Relaxed point defects in CuHg2AlSe4 (I-4)

Each is one defect in a periodic cell, named by the atoms that it adds and removes. Nearby atoms may have rearranged, and its site needn't be the most stable one. Unless it was free, the lattice is the bulk crystal's, which may come from another functional.

One Se vacancy (Al6Cu6Hg12Se23, charge +2), relaxed in r2SCAN+rVV10:
47
Lattice="2.9437 -8.8311 -5.7328 2.9437 8.8311 -5.7328 8.8311 -2.9437 5.7328" pbc="T T T"
Hg 5.945 -2.913 -8.524
Se 7.594 1.528 -7.211
Se 7.632 -4.469 -7.088
Se 4.17 -1.504 -7.14
Se 10.033 -1.415 -7.146
Se 4.196 4.44 -7.135
Hg 5.935 0.02 -5.917
Hg 5.792 -5.919 -5.735
Cu 2.953 -2.959 -5.699
Cu 8.837 -2.894 -5.724
Cu 3.052 2.92 -5.716
Se 7.338 -7.55 -4.305
Se 4.44 -4.169 -4.298
Se 10.288 -4.158 -4.297
Se 7.305 -1.688 -4.347
Se 13.229 -1.711 -4.317
Se 4.43 1.577 -4.299
Se 10.26 1.723 -4.301
Se 7.389 4.214 -4.341
Se 4.409 7.588 -4.326
Al 5.527 3.332 -3.264
Hg 9.16 -0.34 -3.172
Al 5.863 -8.806 -2.889
Hg 2.898 -5.852 -2.924
Al 5.914 -2.956 -2.856
Hg 8.848 -5.908 -2.849
Al 11.806 -2.949 -2.842
Hg 2.798 -0.015 -2.821
Al 11.758 2.92 -2.837
Se 4.695 -1.389 -1.517
Se 10.476 4.442 -1.499
Se 10.548 -7.34 -1.409
Se 7.132 -4.423 -1.431
Se 1.169 1.468 -1.397
Se 10.601 -1.514 -1.346
Hg 2.997 -2.845 -0.092
Hg 8.843 -8.806 -0.011
Cu 5.885 -5.889 -0.038
Hg 8.851 -3.036 -0.016
Cu 11.715 5.838 -0.009
Cu 5.598 -0.364 0.35
Hg 9.189 3.175 0.386
Se 10.29 -4.703 1.442
Se 7.461 -1.244 1.387
Se 10.39 1.171 1.467
Hg 5.841 -2.796 2.854
Al 8.819 0.028 2.893

One Se vacancy (Al6Cu6Hg12Se23, charge -2), relaxed in r2SCAN+rVV10:
47
Lattice="2.9437 -8.8311 -5.7328 2.9437 8.8311 -5.7328 8.8311 -2.9437 5.7328" pbc="T T T"
Hg 5.984 -3.186 -8.603
Al 8.853 -0.007 -8.528
Se 4.207 -1.509 -7.227
Se 10.133 -1.49 -7.157
Se 4.254 4.5 -7.166
Se 7.616 1.47 -7.104
Hg 5.96 -5.91 -5.733
Cu 8.952 -2.976 -5.665
Cu 2.977 -2.926 -5.716
Hg 5.864 -0.117 -5.739
Hg 11.744 0.038 -5.639
Se 4.353 1.791 -4.519
Se 10.538 -4.215 -4.393
Se 7.41 4.33 -4.417
Se 4.507 -4.144 -4.292
Se 13.308 -1.705 -4.307
Se 7.501 -1.649 -4.265
Se 7.392 -7.552 -4.161
Se 10.313 1.689 -4.188
Se 4.428 7.582 -4.229
Al 5.984 2.891 -3.135
Hg 7.668 0.958 -3.007
Hg 2.979 -5.87 -2.867
Hg 9.035 -5.717 -2.874
Al 6.014 -2.885 -2.882
Hg 3.006 0.098 -2.939
Al 11.771 -2.885 -2.849
Hg 9.005 5.729 -2.686
Se 10.44 -1.278 -1.699
Se 4.822 -1.305 -1.468
Se 10.581 -7.403 -1.386
Se 7.185 -4.382 -1.414
Se 1.271 1.425 -1.356
Se 4.896 4.238 -1.421
Se 10.444 4.144 -1.221
Hg 9.028 -2.826 -0.186
Hg 3.009 -2.752 -0.092
Cu 11.612 0.092 -0.144
Hg 7.61 1.869 -0.137
Cu 5.979 -5.893 0.047
Cu 11.734 5.755 -0.02
Cu 5.898 -0.121 0.318
Se 10.33 -4.594 1.427
Se 10.229 1.293 1.399
Se 7.484 -1.377 1.543
Al 8.828 -5.807 2.887
Al 8.934 -0.005 2.902

One Se vacancy (Al6Cu6Hg12Se23, charge -1, atomic moments summing to 0.7 μB), relaxed in r2SCAN+rVV10:
47
Lattice="2.9437 -8.8311 -5.7328 2.9437 8.8311 -5.7328 8.8311 -2.9437 5.7328" pbc="T T T"
Hg 5.943 -3.015 -8.603
Se 7.769 -4.508 -7.167
Se 4.199 -1.481 -7.189
Se 10.12 -1.464 -7.18
Se 7.65 1.484 -7.185
Se 4.222 4.466 -7.192
Hg 5.923 -5.879 -5.766
Hg 5.999 -0.128 -5.776
Cu 2.96 -2.938 -5.717
Cu 8.92 -2.932 -5.663
Hg 11.674 0.069 -5.595
Se 4.405 1.72 -4.494
Se 10.458 -4.262 -4.407
Se 7.403 4.286 -4.408
Se 7.439 -7.542 -4.282
Se 4.512 -4.127 -4.297
Se 13.274 -1.709 -4.343
Se 4.449 7.604 -4.301
Se 7.554 -1.568 -4.171
Se 10.204 1.665 -4.142
Al 5.903 2.966 -3.115
Al 5.952 -8.822 -2.881
Hg 2.963 -5.88 -2.908
Al 6.023 -2.878 -2.885
Al 11.773 -2.92 -2.889
Hg 3.004 0.05 -2.915
Al 11.714 2.996 -2.855
Hg 8.961 -5.764 -2.825
Hg 7.551 0.943 -2.662
Hg 8.972 5.788 -2.711
Se 10.44 -1.325 -1.712
Se 10.56 -7.414 -1.379
Se 7.172 -4.381 -1.398
Se 4.82 -1.333 -1.441
Se 1.265 1.402 -1.365
Se 10.394 4.166 -1.254
Hg 9.06 -2.879 -0.173
Cu 11.683 -0.024 -0.16
Hg 2.984 -2.825 -0.115
Cu 5.97 -5.908 0.026
Hg 7.977 1.949 0.031
Cu 11.697 5.758 -0.05
Cu 6.043 -0.019 0.181
Se 10.309 -4.632 1.445
Se 10.338 1.193 1.435
Se 7.495 -1.348 1.488
Al 8.914 -0.027 2.924

One Al vacancy (Al5Cu6Hg12Se24, charge -3), relaxed in r2SCAN+rVV10:
47
Lattice="2.9437 -8.8311 -5.7328 2.9437 8.8311 -5.7328 8.8311 -2.9437 5.7328" pbc="T T T"
Hg 5.873 2.924 -8.522
Hg 6.047 -2.979 -8.399
Se 4.183 -1.458 -7.181
Se 10.078 -1.498 -7.198
Se 7.608 1.438 -7.131
Se 4.168 4.439 -7.125
Hg 5.986 -5.733 -5.87
Cu 8.728 -2.985 -5.813
Cu 2.952 -2.94 -5.731
Hg 11.704 0.009 -5.744
Cu 2.993 2.868 -5.658
Cu 8.768 3.028 -5.675
Cu 2.95 8.8 -5.726
Hg 5.723 0.105 -5.588
Se 10.328 -4.169 -4.37
Se 7.339 -7.607 -4.337
Se 4.405 -4.199 -4.279
Se 7.34 -1.706 -4.331
Se 13.234 -1.704 -4.314
Se 10.278 1.705 -4.277
Se 4.454 7.574 -4.32
Se 4.531 1.874 -4.18
Se 7.24 4.032 -4.199
Hg 2.989 0.156 -3.071
Hg 8.821 -5.867 -2.957
Al 5.889 -8.832 -2.871
Al 11.759 -2.961 -2.89
Al 5.873 -2.907 -2.873
Al 11.759 2.937 -2.845
Hg 8.66 0.036 -2.677
Se 4.627 -1.433 -1.466
Se 6.981 1.58 -1.525
Se 4.803 4.299 -1.548
Se 10.522 -7.357 -1.435
Se 7.112 -4.407 -1.442
Se 10.559 -1.462 -1.448
Se 1.239 1.484 -1.394
Se 10.516 4.387 -1.412
Cu 5.978 0.042 -0.059
Hg 8.766 2.729 -0.098
Hg 8.835 -2.928 -0.024
Hg 3.135 -3.035 0.08
Se 10.287 -4.652 1.441
Se 7.376 -1.228 1.448
Se 10.337 1.255 1.485
Hg 5.844 -3.091 2.649
Al 8.865 0.004 2.888

One Al vacancy (Al5Cu6Hg12Se24, charge -2, atomic moments summing to 0.8 μB), relaxed in r2SCAN+rVV10:
47
Lattice="2.9437 -8.8311 -5.7328 2.9437 8.8311 -5.7328 8.8311 -2.9437 5.7328" pbc="T T T"
Al 8.825 -0.004 -8.596
Hg 5.874 2.927 -8.516
Hg 6.048 -2.964 -8.415
Se 4.184 -1.464 -7.172
Se 10.082 -1.504 -7.2
Se 7.602 1.44 -7.119
Se 4.169 4.442 -7.117
Hg 5.985 -5.735 -5.877
Cu 8.756 -2.976 -5.78
Hg 11.714 0 -5.755
Cu 2.948 -2.939 -5.722
Cu 2.98 2.874 -5.658
Cu 8.764 3.038 -5.666
Cu 2.955 8.798 -5.722
Hg 5.71 0.119 -5.6
Se 10.338 -4.177 -4.355
Se 7.325 -7.607 -4.331
Se 4.402 -4.21 -4.289
Se 7.332 -1.699 -4.339
Se 13.244 -1.7 -4.313
Se 10.278 1.704 -4.29
Se 4.458 7.563 -4.327
Se 4.509 1.875 -4.173
Se 7.239 4.031 -4.181
Hg 2.968 0.148 -3.066
Hg 8.821 -5.876 -2.952
Al 11.774 -2.956 -2.889
Al 5.87 -2.917 -2.88
Al 11.757 2.937 -2.846
Hg 8.685 0.039 -2.724
Se 4.621 -1.433 -1.477
Se 6.991 1.541 -1.496
Se 4.81 4.326 -1.521
Se 10.523 -7.353 -1.436
Se 7.11 -4.414 -1.448
Se 10.554 -1.463 -1.447
Se 1.238 1.482 -1.396
Se 10.516 4.398 -1.415
Hg 8.774 2.753 -0.113
Hg 8.831 -2.939 -0.035
Cu 5.951 0.029 -0.038
Hg 3.153 -3.037 0.073
Se 10.28 -4.654 1.435
Se 7.382 -1.225 1.436
Se 10.343 1.262 1.478
Hg 5.85 -3.084 2.644
Al 8.863 0.009 2.887

One interstitial Se atom (Al6Cu6Hg12Se25, charge -2), loosely relaxed in r2SCAN+rVV10:
49
Lattice="2.9437 -8.8311 -5.7328 2.9437 8.8311 -5.7328 8.8311 -2.9437 5.7328" pbc="T T T"
Se 7.306 -1.161 -9.961
Hg 5.767 -2.838 -8.551
Al 8.708 0.056 -8.425
Hg 5.871 2.86 -8.383
Se 7.475 -4.265 -7.233
Se 10.089 -1.418 -7.07
Se 4.223 4.544 -7.044
Se 4.235 -1.401 -6.922
Se 7.528 1.439 -6.904
Cu 9.135 -3.198 -5.811
Cu 2.978 -8.692 -5.681
Hg 5.953 -5.805 -5.665
Cu 2.93 -3.011 -5.693
Hg 11.743 0.146 -5.605
Hg 5.952 5.976 -5.551
Cu 8.842 2.865 -5.447
Hg 5.872 -0.103 -5.337
Se 7.363 -2.403 -4.37
Se 7.187 -7.676 -4.198
Se 4.294 -4.293 -4.197
Se 13.24 -1.652 -4.214
Se 4.171 2.009 -4.23
Se 10.554 -4.113 -4.083
Se 7.336 4.198 -4.134
Se 10.297 1.627 -4.01
Se 6.945 0.723 -3.084
Hg 8.804 -5.855 -3.037
Hg 3.028 0.102 -2.855
Al 5.842 -3.151 -2.76
Hg 8.927 -0.895 -2.83
Al 5.863 2.878 -2.66
Al 11.898 -2.855 -2.641
Se 10.645 4.641 -1.546
Se 10.479 -7.338 -1.424
Se 4.68 -1.514 -1.399
Se 1.228 1.588 -1.434
Se 7.085 -4.582 -1.272
Se 10.693 -1.463 -1.118
Cu 6.464 -0.023 -0.762
Hg 8.903 3.161 -0.47
Se 6.556 2.293 -0.365
Hg 8.776 -3.075 0.097
Cu 11.632 0.374 0.125
Se 7.405 -1.08 1.254
Se 10.08 1.535 1.431
Se 10.382 -4.645 1.497
Hg 5.833 -2.682 2.682
Al 8.821 0.094 2.849
Al 8.89 -5.858 2.905

One interstitial Se atom (Al6Cu6Hg12Se25, charge -1, atomic moments summing to 0.7 μB), loosely relaxed in r2SCAN+rVV10:
49
Lattice="2.9437 -8.8311 -5.7328 2.9437 8.8311 -5.7328 8.8311 -2.9437 5.7328" pbc="T T T"
Al 8.705 -0.019 -8.456
Hg 5.918 2.936 -8.487
Hg 5.728 -2.75 -8.424
Se 7.405 -4.336 -7.255
Se 10.014 -1.531 -7.083
Se 4.172 4.47 -7.111
Se 7.502 1.411 -6.982
Se 4.182 -1.323 -6.91
Cu 8.966 -3.294 -5.771
Cu 2.959 -8.774 -5.701
Cu 2.93 -2.967 -5.691
Hg 5.928 -5.877 -5.637
Cu 8.78 2.925 -5.64
Hg 5.869 5.865 -5.576
Hg 5.938 -0.022 -5.282
Se 7.451 -2.08 -4.384
Se 10.429 1.743 -4.364
Se 4.268 1.869 -4.256
Se 7.228 -7.713 -4.189
Se 4.377 -4.203 -4.239
Se 13.269 -1.662 -4.232
Se 7.327 4.122 -4.175
Se 4.349 7.605 -4.245
Se 10.49 -4.094 -4.083
Hg 8.787 -5.865 -2.982
Hg 9.264 -0.244 -3.04
Al 5.886 -2.972 -2.824
Hg 2.978 0.055 -2.816
Al 11.869 -2.826 -2.674
Al 5.89 2.853 -2.672
Se 6.876 0.604 -2.623
Se 10.588 4.558 -1.526
Se 10.524 -7.315 -1.441
Se 7.073 -4.479 -1.379
Se 1.219 1.542 -1.403
Se 4.597 -1.538 -1.333
Se 10.595 -1.455 -1.212
Se 6.598 2.42 -0.351
Cu 6.158 0.089 -0.334
Hg 8.888 -8.885 -0.092
Hg 9.064 3.053 -0.118
Hg 8.77 -3.025 0.011
Cu 11.711 0.184 0.089
Se 7.384 -1.146 1.358
Se 10.336 -4.615 1.469
Se 10.267 1.377 1.509
Hg 5.814 -2.803 2.731
Al 8.873 -5.858 2.88
Al 8.828 0.057 2.876

One interstitial Hg atom (Al6Cu6Hg13Se24, charge +2), loosely relaxed in r2SCAN+rVV10:
49
Lattice="2.9437 -8.8311 -5.7328 2.9437 8.8311 -5.7328 8.8311 -2.9437 5.7328" pbc="T T T"
Hg 5.923 -2.836 -8.57
Se 7.584 -4.383 -7.186
Se 4.157 -1.429 -7.176
Se 9.873 -1.302 -7.079
Se 7.505 1.569 -7.111
Se 4.242 4.366 -7.124
Hg 5.856 -5.792 -5.791
Cu 8.82 -2.995 -5.726
Hg 5.866 -0.013 -5.742
Cu 2.956 2.929 -5.73
Cu 8.767 3.001 -5.628
Se 7.005 4.202 -4.494
Se 7.297 -7.511 -4.306
Se 4.428 -4.12 -4.325
Se 10.325 -4.129 -4.31
Se 7.37 -1.705 -4.336
Se 13.176 -1.599 -4.327
Se 4.349 1.635 -4.315
Se 4.369 7.709 -4.321
Se 10.25 1.744 -4.23
Al 5.749 -8.652 -2.863
Hg 2.977 -5.839 -2.945
Hg 8.799 -5.8 -2.898
Al 5.898 -2.909 -2.876
Al 11.782 -2.877 -2.865
Hg 2.877 0.021 -2.85
Al 5.756 2.904 -2.884
Hg 8.873 4.49 -2.922
Hg 8.742 -0.019 -2.825
Al 11.849 2.859 -2.828
Se 10.525 -7.307 -1.482
Se 7.047 -4.428 -1.41
Se 4.74 -1.364 -1.446
Se 10.523 -1.437 -1.423
Se 1.226 1.53 -1.421
Se 7.094 1.551 -1.431
Se 10.709 4.318 -1.267
Hg 2.794 -2.604 -0.286
Hg 9.008 -3.217 -0.206
Cu 11.739 -11.613 0.041
Hg 8.823 -8.674 0.03
Cu 11.786 -5.878 -0.044
Cu 5.889 0.076 0.104
Hg 8.773 2.86 0.172
Se 7.723 -1.117 1.172
Se 10.43 1.304 1.446
Se 10.343 -4.712 1.471
Hg 5.752 -1.419 2.635
Al 8.937 0.114 2.867

One interstitial Hg atom (Al6Cu6Hg13Se24, charge +1, atomic moments summing to 0.7 μB), loosely relaxed in r2SCAN+rVV10:
49
Lattice="2.9437 -8.8311 -5.7328 2.9437 8.8311 -5.7328 8.8311 -2.9437 5.7328" pbc="T T T"
Hg 5.965 -2.766 -8.552
Se 7.599 -4.357 -7.154
Se 4.178 -1.406 -7.135
Se 9.916 -1.333 -7.094
Se 7.519 1.549 -7.11
Se 4.238 4.373 -7.1
Hg 5.846 -5.773 -5.795
Cu 2.979 -2.923 -5.743
Cu 8.833 -2.936 -5.695
Hg 5.87 0.039 -5.675
Cu 2.933 2.946 -5.709
Cu 8.869 2.946 -5.67
Se 6.961 3.975 -4.57
Se 7.297 -7.464 -4.264
Se 4.419 -4.134 -4.285
Se 10.34 -4.119 -4.306
Se 7.352 -1.694 -4.294
Se 13.193 -1.614 -4.325
Se 4.277 1.62 -4.26
Se 4.398 7.752 -4.326
Se 10.284 1.686 -4.231
Hg 8.962 4.626 -3.125
Hg 2.947 -5.86 -2.896
Hg 8.865 -5.791 -2.861
Al 11.802 -2.879 -2.852
Al 5.713 2.896 -2.857
Al 5.795 -8.682 -2.816
Al 5.894 -2.918 -2.845
Hg 2.825 -0.055 -2.839
Hg 8.785 -0.041 -2.78
Al 11.833 2.832 -2.808
Se 10.552 -7.307 -1.44
Se 7.096 -4.405 -1.392
Se 10.547 -1.471 -1.4
Se 4.685 -1.405 -1.431
Se 1.223 1.535 -1.419
Se 7.087 1.562 -1.445
Se 10.676 4.293 -1.292
Hg 8.804 -8.759 -0.07
Hg 2.863 -2.729 -0.075
Cu 11.714 -11.641 -0.002
Hg 8.884 -3.071 0.002
Cu 5.813 0.134 0.038
Hg 8.787 2.863 0.143
Se 7.833 -0.862 1.059
Se 10.292 -4.738 1.454
Se 10.479 1.376 1.492
Hg 5.468 -1.576 2.086
Al 8.962 0.148 2.876

One interstitial Al atom (Al7Cu6Hg12Se24, charge +3), relaxed in r2SCAN+rVV10:
49
Lattice="2.9437 -8.8311 -5.7328 2.9437 8.8311 -5.7328 8.8311 -2.9437 5.7328" pbc="T T T"
Al 8.818 -0.037 -8.554
Hg 6.463 -2.986 -8.527
Se 4.309 -1.426 -7.255
Se 10.083 -1.533 -7.162
Se 7.558 1.503 -7.227
Se 4.153 4.497 -7.143
Se 7.618 -4.636 -6.974
Cu 8.857 -3.024 -5.779
Cu 14.689 -2.894 -5.709
Cu 2.997 3.021 -5.733
Hg 5.71 -6.009 -5.623
Hg 11.463 -0.116 -5.43
Hg 6.149 0.189 -5.445
Se 7.325 -7.713 -4.356
Se 4.405 -4.135 -4.361
Se 4.429 7.642 -4.362
Se 7.442 -1.781 -4.325
Se 13.271 -1.617 -4.316
Se 4.355 1.714 -4.303
Se 10.21 1.829 -4.312
Se 7.287 4.18 -4.307
Se 10.446 -4.325 -4.15
Al 11.8 -5.88 -2.864
Hg 2.908 -5.747 -2.858
Al 5.869 -2.912 -2.904
Hg 2.914 -0.088 -2.935
Hg 8.856 -0.01 -2.892
Al 5.866 2.912 -2.868
Hg 8.325 -5.906 -2.837
Al 11.825 -2.792 -2.824
Se 10.446 -7.396 -1.542
Se 4.655 -1.445 -1.473
Se 1.242 1.392 -1.467
Se 7.06 1.371 -1.453
Se 10.612 4.511 -1.485
Se 10.554 -1.377 -1.386
Se 7.057 -4.288 -1.339
Hg 8.844 2.945 -0.561
Cu 11.807 -5.904 -0.183
Cu 5.782 -5.841 -0.061
Hg 2.987 -2.911 -0.06
Hg 8.947 -2.946 0.001
Cu 5.897 -0.082 0.012
Se 10.342 -4.721 1.326
Se 7.387 -1.298 1.374
Se 10.215 1.412 1.571
Al 8.856 -5.857 2.817
Hg 5.871 -2.956 2.766
Al 8.814 -0.123 2.858

Se in place of one Cu atom (Al6Cu5Hg12Se25, charge +3), relaxed in r2SCAN+rVV10:
48
Lattice="2.9437 -8.8311 -5.7328 2.9437 8.8311 -5.7328 8.8311 -2.9437 5.7328" pbc="T T T"
Hg 5.706 -3.101 -8.438
Se 7.606 -4.41 -7.165
Se 9.995 -1.479 -7.157
Se 4.147 4.381 -7.152
Se 4.195 -1.436 -7.132
Se 7.579 1.477 -7.13
Cu 8.811 -2.961 -5.724
Hg 5.906 0.005 -5.671
Cu 8.854 2.927 -5.723
Hg 6.035 -5.775 -5.522
Se 7.39 -7.629 -4.292
Se 10.295 -4.172 -4.324
Se 4.413 -4.115 -4.325
Se 7.369 -1.716 -4.313
Se 13.13 -1.526 -4.259
Se 4.421 1.718 -4.307
Se 10.29 1.731 -4.262
Se 7.368 4.15 -4.305
Se 4.484 7.392 -4.206
Hg 3.093 -0.153 -3.016
Hg 8.803 -5.847 -2.858
Al 11.755 -2.996 -2.858
Al 5.915 -2.928 -2.858
Hg 8.815 -0.026 -2.887
Al 5.878 -8.77 -2.846
Hg 3.074 -5.777 -2.785
Al 5.889 2.932 -2.85
Se 10.571 -1.464 -1.474
Se 1.411 1.573 -1.504
Se 10.397 4.345 -1.496
Se 10.555 -7.321 -1.438
Se 7.104 -4.42 -1.418
Se 4.698 -1.466 -1.393
Se 7.138 1.459 -1.439
Hg 8.672 -8.652 -0.223
Hg 3.059 -3.087 -0.186
Hg 8.846 -2.935 -0.116
Cu 11.763 -5.848 -0.015
Cu 11.773 -0.051 -0.012
Se 0.025 -0.001 -0.001
Cu 5.932 0.014 0.007
Hg 8.715 2.812 0.177
Se 10.281 -4.628 1.388
Se 7.387 -1.27 1.39
Se 10.31 1.139 1.422
Hg 5.729 -2.796 2.693
Al 8.9 -5.903 2.837
Al 8.757 -0.002 2.855

Se in place of one Cu atom (Al6Cu5Hg12Se25, charge +1), loosely relaxed in r2SCAN+rVV10:
48
Lattice="2.9437 -8.8311 -5.7328 2.9437 8.8311 -5.7328 8.8311 -2.9437 5.7328" pbc="T T T"
Hg 5.65 -3.177 -8.513
Se 7.64 -4.355 -7.219
Se 4.174 -1.466 -7.158
Se 10.108 -1.545 -7.211
Se 7.62 1.432 -7.111
Se 4.091 4.409 -7.126
Hg 6.032 -5.776 -5.667
Cu 8.874 -2.94 -5.726
Hg 5.885 -0.015 -5.71
Cu 8.826 2.953 -5.705
Se 3.35 -8.202 -5.15
Se 10.332 -4.242 -4.37
Se 10.275 1.641 -4.356
Se 7.287 4.172 -4.365
Se 7.359 -7.604 -4.306
Se 4.428 -4.152 -4.329
Se 7.362 -1.736 -4.332
Se 4.38 1.673 -4.326
Se 4.452 7.462 -4.134
Se 13.053 -1.394 -3.995
Hg 2.973 -0.195 -3.026
Hg 8.834 -5.863 -2.885
Al 11.689 -3.013 -2.851
Al 5.913 -2.95 -2.871
Hg 8.796 -0.015 -2.892
Al 5.855 2.922 -2.906
Al 11.701 2.887 -2.908
Hg 8.877 5.717 -2.902
Al 5.934 -8.824 -2.824
Hg 3.128 -5.687 -2.625
Se 1.472 1.621 -1.611
Se 10.561 -7.368 -1.462
Se 7.078 1.458 -1.46
Se 10.611 4.397 -1.462
Se 7.107 -4.441 -1.434
Se 4.673 -1.476 -1.43
Se 10.478 -1.518 -1.435
Hg 8.767 -8.796 -0.196
Hg 2.931 -2.971 -0.151
Hg 8.855 2.957 -0.21
Cu 11.772 -5.898 -0.03
Hg 8.78 -2.942 -0.003
Cu 11.732 -0.07 -0.017
Cu 5.878 0.007 0.004
Se 10.204 1.184 1.311
Se 10.231 -4.732 1.36
Se 7.295 -1.277 1.42
Al 8.77 -0.017 2.796

Se in place of one Al atom (Al5Cu6Hg12Se25, charge +1), relaxed in r2SCAN+rVV10:
48
Lattice="2.9437 -8.8311 -5.7328 2.9437 8.8311 -5.7328 8.8311 -2.9437 5.7328" pbc="T T T"
Hg 5.894 -2.936 -8.587
Al 8.837 -0.015 -8.591
Hg 5.852 2.94 -8.624
Se 4.154 -1.484 -7.152
Se 10.069 -1.489 -7.164
Se 7.605 1.484 -7.192
Se 4.163 4.426 -7.174
Se 7.522 -4.32 -6.961
Hg 5.937 -0.042 -5.843
Hg 5.804 -5.94 -5.659
Hg 11.764 -0.008 -5.749
Cu 8.843 -2.888 -5.641
Se 4.391 1.681 -4.473
Se 7.422 4.283 -4.533
Se 7.352 -7.608 -4.291
Se 4.394 -4.164 -4.295
Se 10.333 -4.194 -4.303
Se 7.336 -1.674 -4.277
Se 13.242 -1.712 -4.324
Se 10.299 1.699 -4.31
Se 4.4 7.601 -4.294
Hg 8.869 -5.911 -2.89
Al 5.881 -2.95 -2.864
Al 11.791 -2.941 -2.869
Hg 2.959 0.042 -2.92
Hg 8.808 5.854 -2.879
Hg 8.813 0.043 -2.849
Se 5.916 3.005 -2.839
Se 7.153 -4.413 -1.465
Se 10.528 -1.485 -1.451
Se 4.665 -1.441 -1.466
Se 10.541 -7.372 -1.412
Se 1.245 1.448 -1.429
Se 10.529 4.413 -1.432
Se 7.161 1.339 -1.213
Cu 5.942 -5.892 -0.058
Hg 2.871 -2.834 -0.106
Cu 11.75 -5.883 0.01
Hg 8.851 -2.97 -0.023
Cu 11.726 -0.002 -0.046
Hg 8.896 2.932 0.024
Cu 11.766 5.88 -0.01
Cu 5.868 -0.11 0.112
Se 10.299 -4.65 1.433
Se 7.409 -1.283 1.459
Se 10.333 1.221 1.469
Al 8.819 -5.882 2.858
Al 8.842 -0.002 2.894

Cu in place of one Se atom (Al6Cu7Hg12Se23, charge -1), relaxed in r2SCAN+rVV10:
48
Lattice="2.9437 -8.8311 -5.7328 2.9437 8.8311 -5.7328 8.8311 -2.9437 5.7328" pbc="T T T"
Se 7.354 -1.21 -9.941
Hg 5.914 -3.112 -8.574
Al 8.841 0.013 -8.496
Se 4.182 -1.486 -7.207
Se 10.082 -1.531 -7.153
Se 4.301 4.531 -7.178
Se 7.58 1.468 -7.089
Hg 5.97 -5.878 -5.703
Cu 8.901 -3.054 -5.675
Cu 2.976 -2.908 -5.692
Hg 5.872 -0.15 -5.68
Se 4.358 1.792 -4.555
Se 10.522 -4.249 -4.399
Se 10.516 1.775 -4.374
Se 7.403 4.287 -4.392
Se 4.52 -4.1 -4.276
Se 13.326 -1.713 -4.274
Se 7.547 -1.646 -4.297
Se 7.371 -7.511 -4.093
Hg 8.206 1.15 -3.27
Al 5.963 2.83 -3.103
Hg 2.951 0.168 -2.96
Hg 3.018 -5.843 -2.881
Al 11.755 -2.891 -2.861
Al 6.041 -2.817 -2.9
Hg 8.997 -5.67 -2.807
Hg 8.957 5.673 -2.629
Se 10.434 -1.253 -1.734
Cu 6.296 0.779 -1.721
Se 4.868 -1.197 -1.473
Se 4.834 4.254 -1.464
Se 10.595 -7.374 -1.382
Se 7.162 -4.31 -1.396
Se 1.277 1.434 -1.298
Se 10.431 4.11 -1.189
Hg 9.014 -2.757 -0.183
Cu 11.653 0.103 -0.208
Hg 8.901 -8.954 -0.059
Cu 5.954 -5.877 -0.001
Hg 2.976 -2.764 0.045
Hg 7.789 1.883 0.042
Cu 11.715 5.753 -0.018
Cu 5.938 -0.081 0.497
Se 10.332 -4.549 1.422
Se 10.253 1.231 1.409
Se 7.481 -1.43 1.638
Al 8.874 -5.752 2.919
Al 8.936 -0.024 2.947

Cu in place of one Se atom (Al6Cu7Hg12Se23, charge -3), loosely relaxed in r2SCAN+rVV10:
48
Lattice="2.9437 -8.8311 -5.7328 2.9437 8.8311 -5.7328 8.8311 -2.9437 5.7328" pbc="T T T"
Al 8.86 -0.015 -8.561
Hg 5.891 2.967 -8.566
Hg 5.866 -2.938 -8.494
Se 10.123 -1.485 -7.155
Se 4.243 4.52 -7.168
Se 4.044 -1.383 -7.133
Se 7.63 1.461 -7.139
Hg 5.906 -5.911 -5.661
Cu 8.917 -3.041 -5.708
Cu 2.955 -2.933 -5.653
Hg 5.905 -0.124 -5.741
Hg 11.775 0.025 -5.678
Se 4.419 1.815 -4.604
Se 10.561 -4.216 -4.429
Se 7.42 4.251 -4.394
Se 7.486 -1.715 -4.325
Se 13.302 -1.71 -4.29
Se 4.481 7.597 -4.3
Se 4.494 -4.132 -4.244
Se 10.375 1.702 -4.242
Se 7.493 -7.544 -4.069
Al 6.017 2.774 -3.079
Hg 7.809 0.89 -2.979
Al 6.038 -2.89 -2.87
Al 11.69 -2.822 -2.87
Hg 3.115 0.215 -2.864
Hg 9.112 -5.625 -2.758
Hg 8.923 5.679 -2.66
Se 10.352 -1.214 -1.743
Se 4.85 4.312 -1.521
Se 10.624 -7.405 -1.37
Se 7.203 -4.351 -1.382
Se 4.893 -1.3 -1.445
Se 1.224 1.424 -1.342
Se 10.417 4.109 -1.222
Cu 5.456 2.105 -0.707
Cu 11.635 0.072 -0.182
Hg 3.093 -2.793 -0.103
Hg 9.1 -2.805 -0.116
Hg 7.967 1.797 -0.082
Cu 5.993 -5.905 0.022
Cu 11.703 5.732 -0.03
Cu 6.034 -0.055 0.257
Se 10.283 1.273 1.432
Se 10.358 -4.547 1.498
Se 7.456 -1.402 1.579
Al 8.835 -5.796 2.876
Al 8.923 -0.02 2.9
